Relaxed structures: Pmmn Cu3Al(100) on I4/mmm WSi2(110)

3 cells of Cu3Al(100) on 4 of WSi2(110), with [001] along [1-10]; the film is strained by +2.0% and +0.7% in the plane and −0.5% along its normal. The learned potential PET-MAD placed the film on the substrate, for up to three pairs of terminations. DFT then relaxed up to 6 Å on each side of the interface, with the rest of the substrate held and the rest of the film rigid, and the same atoms of each slab alone.

The interface (18 Al, 54 Cu, 48 Si and 24 W atoms), relaxed in r2SCAN+rVV10:
144
Lattice="2.2767 3.917 0 -13.4785 7.834 0 0 0 38.4" pbc="T T F"
Si -1.097 0.643 7.283
Si -5.642 3.282 7.284
Si -1.134 3.282 7.284
Si -7.836 4.56 7.283
Si -3.328 4.56 7.283
Si -12.381 7.199 7.284
Si -7.873 7.199 7.284
Si -10.068 8.477 7.283
W -3.366 1.959 7.442
W -10.106 5.876 7.442
W -5.598 5.876 7.442
W -12.337 9.793 7.442
W 0.001 0.002 9.64
Si -2.246 1.307 9.567
Si -4.491 2.612 9.566
Si 0.017 2.612 9.566
W -6.738 3.919 9.64
W -2.23 3.919 9.64
Si -8.986 5.224 9.567
Si -4.478 5.224 9.567
Si -11.23 6.529 9.566
Si -6.723 6.529 9.566
W -8.969 7.836 9.64
Si -11.217 9.141 9.567
Si -1.115 0.648 11.845
W -3.37 1.958 11.845
W 1.138 1.959 11.845
Si -5.624 3.269 11.845
Si -1.116 3.269 11.845
Si -7.854 4.565 11.845
Si -3.346 4.565 11.845
W -10.109 5.875 11.845
W -5.601 5.875 11.845
Si -12.364 7.186 11.845
Si -7.856 7.186 11.845
Si -10.085 8.482 11.845
Si 0.016 2.605 14.116
W -2.232 3.913 14.104
W 2.275 3.913 14.099
Si -4.481 5.219 14.115
Si 0.025 5.221 14.117
Si -6.721 6.521 14.111
Si -2.213 6.522 14.117
W -8.972 7.829 14.094
W -4.463 7.829 14.099
Si -11.223 9.137 14.111
Si -6.712 9.136 14.106
Si -8.955 10.439 14.107
W -5.607 5.86 16.349
W -12.346 9.777 16.349
W -7.838 9.778 16.332
Si -1.106 3.25 16.396
Si -3.363 4.562 16.397
Si 1.151 4.558 16.389
W -1.097 5.864 16.363
Si -7.85 7.167 16.377
Si -3.344 7.17 16.388
Si -10.1 8.475 16.377
Si -5.596 8.473 16.379
Si -10.08 11.08 16.378
W -8.964 7.837 18.54
W -2.214 3.939 18.559
W -4.481 7.833 18.55
W -11.187 11.73 18.551
Si -2.225 1.301 18.692
Si -4.5 2.624 18.692
Si 0.021 2.588 18.729
Si -4.494 5.211 18.729
Si -6.75 6.498 18.682
Si -11.223 9.098 18.683
Si -6.725 9.145 18.667
Si -8.935 10.43 18.666
Cu -8.133 9.262 20.732
Cu -1.498 2.504 20.784
Cu -3.809 3.847 20.786
Cu 0.737 3.889 20.798
Cu -5.953 5.27 20.776
Cu -3.713 6.473 20.795
Cu -8.18 6.554 20.791
Cu -10.46 7.882 20.793
Cu -12.68 9.181 20.775
Al -1.504 5.152 20.862
Al -5.945 7.857 20.851
Al -10.435 10.468 20.851
Al -8.936 7.874 22.848
Al 0.007 2.599 22.869
Cu -6.717 3.928 22.875
Cu -2.259 3.85 22.894
Al -4.469 5.201 22.869
Cu 0.021 5.197 22.865
Cu -8.959 5.257 22.853
Cu -6.701 6.518 22.863
Cu -2.22 6.498 22.865
Cu -11.2 6.559 22.853
Cu -13.464 7.851 22.875
Cu -11.222 9.146 22.863
Cu -1.482 2.58 24.936
Cu -3.747 3.897 24.936
Cu 0.786 3.918 24.934
Cu -5.972 5.217 24.941
Al -1.469 5.209 24.931
Cu -8.22 6.533 24.922
Cu -3.707 6.53 24.934
Cu -10.456 7.833 24.921
Al -5.963 7.841 24.921
Cu -12.712 9.135 24.942
Cu -8.187 9.163 24.936
Al -10.437 10.441 24.921
Cu -2.239 1.305 26.998
Cu -4.478 2.61 27.001
Al 0.021 2.601 26.999
Cu -6.731 3.917 26.998
Cu -2.224 3.912 27.002
Cu -8.971 5.221 27.001
Al -4.472 5.212 26.999
Cu -11.224 6.528 26.998
Cu -6.716 6.524 27.002
Cu -13.464 7.833 27.001
Al -8.965 7.824 26.999
Cu -11.209 9.135 27.002
Cu 0.775 3.903 29.047
Cu -3.718 6.514 29.047
Cu -8.211 9.126 29.047
Cu 0.755 1.3 29.056
Cu -1.474 2.6 29.054
Cu -3.737 3.912 29.056
Cu -5.966 5.211 29.054
Al -1.466 5.221 29.066
Cu -8.23 6.523 29.056
Cu -10.459 7.823 29.054
Al -5.958 7.832 29.066
Al -10.451 10.443 29.066
Cu -2.233 1.299 31.106
Cu -4.483 2.607 31.109
Cu -6.725 3.91 31.106
Cu -2.223 3.911 31.106
Cu -8.976 5.218 31.109
Cu -11.218 6.521 31.106
Cu -6.716 6.522 31.106
Cu -13.469 7.829 31.109
Cu -11.209 9.133 31.106
Al 0.026 2.61 31.196
Al -4.466 5.221 31.196
Al -8.959 7.833 31.196

The strained slab of Pmmn Cu3Al(100) alone (18 Al and 54 Cu atoms), relaxed in r2SCAN+rVV10:
72
Lattice="2.2767 3.917 0 -13.4785 7.834 0 0 0 24" pbc="T T F"
Cu -1.482 2.594 6.847
Cu -3.725 3.898 6.847
Cu -5.975 5.205 6.847
Al -1.472 5.194 6.758
Cu -8.218 6.509 6.847
Cu -10.468 7.816 6.847
Al -5.964 7.806 6.758
Cu -12.711 9.12 6.847
Al -10.457 10.416 6.758
Cu 0.783 3.902 6.853
Cu -3.71 6.513 6.852
Cu -8.203 9.124 6.852
Al 0.019 2.589 8.889
Cu -2.223 3.901 8.914
Al -4.473 5.201 8.889
Cu 0.026 5.213 8.89
Cu -6.716 6.513 8.914
Cu -2.196 6.506 8.89
Al -8.966 7.812 8.889
Cu -4.467 7.825 8.89
Cu -11.209 9.124 8.914
Cu -6.689 9.117 8.89
Cu -8.959 10.436 8.89
Cu -11.182 11.728 8.89
Cu -1.477 2.588 10.959
Cu -3.734 3.9 10.959
Cu 0.79 3.914 10.959
Cu -5.97 5.199 10.959
Al -1.463 5.209 10.968
Cu -8.226 6.511 10.959
Cu -3.703 6.526 10.959
Cu -10.463 7.811 10.959
Al -5.956 7.82 10.968
Cu -12.719 9.122 10.959
Cu -8.195 9.137 10.959
Al -10.449 10.431 10.968
Al 0.021 2.591 13.027
Cu -2.223 3.903 13.03
Al -4.472 5.203 13.027
Cu 0.039 5.213 13.026
Cu -6.716 6.514 13.03
Cu -2.201 6.518 13.029
Al -8.964 7.814 13.027
Cu -4.454 7.824 13.026
Cu -11.209 9.126 13.03
Cu -6.694 9.129 13.029
Cu -8.947 10.436 13.026
Cu -11.187 11.74 13.029
Cu -1.473 2.591 15.082
Cu -3.737 3.902 15.084
Cu 0.776 3.894 15.075
Cu -5.966 5.202 15.082
Al -1.465 5.211 15.094
Cu -8.23 6.513 15.084
Cu -3.717 6.505 15.075
Cu -10.459 7.813 15.082
Al -5.958 7.823 15.094
Cu -12.722 9.125 15.084
Cu -8.21 9.116 15.075
Al -10.451 10.434 15.094
Cu -2.223 3.901 17.134
Cu 0.045 5.206 17.134
Cu -6.716 6.513 17.134
Cu -2.206 6.514 17.137
Cu -4.448 7.817 17.134
Cu -11.208 9.124 17.134
Cu -6.699 9.126 17.137
Cu -8.941 10.429 17.134
Cu -11.192 11.737 17.137
Al 0.027 2.601 17.224
Al -4.466 5.212 17.224
Al -8.959 7.823 17.224
